Relaxed structures: NiAl(110) on Ta-ended TaN(0001) (tungsten carbide structure)

The metal film is strained to fit the substrate, and the learned potential PET-MAD placed it. DFT then relaxed the substrate's upper half and the film's two nearest planes, with the rest of the film rigid.

The substrate's slab alone (33 N and 33 Ta atoms), relaxed in r2SCAN+rVV10:
66
Lattice="4.3948 -2.5373 0 5.8596 15.2238 0 0 0 26.2707" pbc="T T F"
N 2.931 -1.691 5.5
N 1.466 0.846 5.5
N 4.396 0.846 5.5
N 2.931 3.383 5.5
N 5.861 3.384 5.5
N 4.396 5.921 5.5
N 7.325 5.921 5.5
N 5.861 8.458 5.5
N 4.396 10.995 5.5
N 7.325 10.995 5.5
N 5.861 13.533 5.5
Ta 0 0 6.539
Ta 2.93 0 6.539
Ta 1.465 2.537 6.539
Ta 4.395 2.537 6.539
Ta 2.93 5.074 6.539
Ta 5.86 5.075 6.539
Ta 4.395 7.612 6.539
Ta 7.325 7.612 6.539
Ta 5.86 10.149 6.539
Ta 8.79 10.149 6.539
Ta 7.325 12.686 6.539
N 2.93 -1.691 8.089
N 1.465 0.846 8.089
N 4.395 0.846 8.089
N 2.93 3.383 8.089
N 5.86 3.383 8.089
N 4.395 5.92 8.089
N 7.325 5.92 8.089
N 5.86 8.458 8.089
N 4.395 10.995 8.089
N 7.325 10.995 8.089
N 5.86 13.532 8.089
Ta 0 -0.001 9.497
Ta 2.93 0 9.497
Ta 1.465 2.537 9.497
Ta 4.394 2.537 9.497
Ta 2.93 5.074 9.497
Ta 5.859 5.074 9.497
Ta 4.394 7.611 9.497
Ta 7.324 7.611 9.497
Ta 5.859 10.149 9.497
Ta 8.789 10.149 9.497
Ta 7.324 12.686 9.497
N 2.93 -1.692 10.913
N 1.465 0.846 10.913
N 4.395 0.846 10.913
N 2.93 3.383 10.913
N 5.86 3.383 10.913
N 4.395 5.92 10.913
N 7.324 5.92 10.913
N 5.86 8.457 10.913
N 4.395 10.995 10.913
N 7.324 10.995 10.913
N 5.86 13.532 10.913
Ta 2.927 -0.003 12.369
Ta 1.461 2.534 12.369
Ta 4.391 2.535 12.369
Ta 2.926 5.071 12.369
Ta 5.856 5.072 12.369
Ta 4.391 7.609 12.369
Ta 7.32 7.609 12.369
Ta 5.856 10.146 12.369
Ta 8.786 10.146 12.369
Ta 7.322 12.684 12.369
Ta 10.251 12.683 12.369

The strained film alone (28 Al and 28 Ni atoms), relaxed in r2SCAN+rVV10:
56
Lattice="4.3948 -2.5373 0 5.8596 15.2238 0 0 0 26.2707" pbc="T T F"
Al 1.655 1.346 14.652
Al 5.631 1.709 14.652
Al 5.212 4.608 14.652
Al 4.794 7.508 14.652
Al 4.375 10.408 14.652
Al 8.351 10.77 14.652
Al 7.933 13.67 14.652
Ni 3.852 0.077 14.851
Ni 3.434 2.977 14.851
Ni 3.015 5.877 14.851
Ni 6.991 6.239 14.851
Ni 6.573 9.139 14.851
Ni 6.154 12.039 14.851
Ni 10.13 12.401 14.851
Al 4.061 -1.372 16.728
Al 3.643 1.527 16.728
Al 3.224 4.427 16.728
Al 7.2 4.79 16.728
Al 6.782 7.689 16.728
Al 6.363 10.589 16.728
Al 5.945 13.489 16.728
Ni 1.864 -0.104 16.759
Ni 1.445 2.796 16.759
Ni 5.421 3.159 16.759
Ni 5.003 6.058 16.759
Ni 4.584 8.958 16.759
Ni 8.56 9.321 16.759
Ni 8.142 12.22 16.759
Ni 3.852 0.078 18.725
Al 1.654 1.346 18.725
Al 5.63 1.709 18.725
Ni 3.433 2.978 18.725
Al 5.212 4.609 18.725
Ni 3.015 5.877 18.725
Ni 6.991 6.24 18.725
Al 4.793 7.508 18.725
Ni 6.572 9.14 18.725
Al 4.375 10.408 18.725
Al 8.351 10.771 18.725
Ni 6.154 12.039 18.725
Ni 10.13 12.402 18.725
Al 7.932 13.671 18.725
Al 4.061 -1.372 20.745
Ni 1.864 -0.103 20.745
Al 3.642 1.528 20.745
Ni 1.445 2.796 20.745
Ni 5.421 3.159 20.745
Al 3.224 4.427 20.745
Al 7.2 4.79 20.745
Ni 5.003 6.059 20.745
Al 6.781 7.69 20.745
Ni 4.584 8.958 20.745
Ni 8.56 9.321 20.745
Al 6.363 10.59 20.745
Ni 8.142 12.221 20.745
Al 5.944 13.489 20.745
